Relaxed surfaces of Cd2InBi5 (C2/m)

Miller indices refer to the conventional cell with roughly a = 10.9 Å, b = 8.9 Å, c = 6.4 Å, beta = 125.1°. A slab's termination, or an adsorbate's site, needn't be the most stable one. Unless it was free, the lattice is the bulk crystal's, which may come from another functional.

A (110) slab (10 Bi, 4 Cd and 2 In atoms), relaxed in RPBE with the first 8 atoms held:
16
Lattice="6.5604 0 0 -3.2216 6.4182 0 0 0 24.2494" pbc="T T F"
In -0.059 0.177 10.54
Cd 3.222 0.177 10.54
Bi 3.339 3.286 10.477
Bi -0.117 3.487 10.604
Bi 3.339 0.028 13.646
Cd 0 3.298 13.748
Bi 3.28 3.298 13.748
Bi 6.443 0.149 13.85
Cd 2.832 3.911 7.402
Bi -0.302 3.475 7.475
Bi 1.635 0.058 7.694
Bi 4.878 0.529 7.684
Cd 1.567 3.127 16.612
In 4.722 3.214 16.769
Bi -0.064 5.942 16.752
Bi 0.003 0.423 16.97
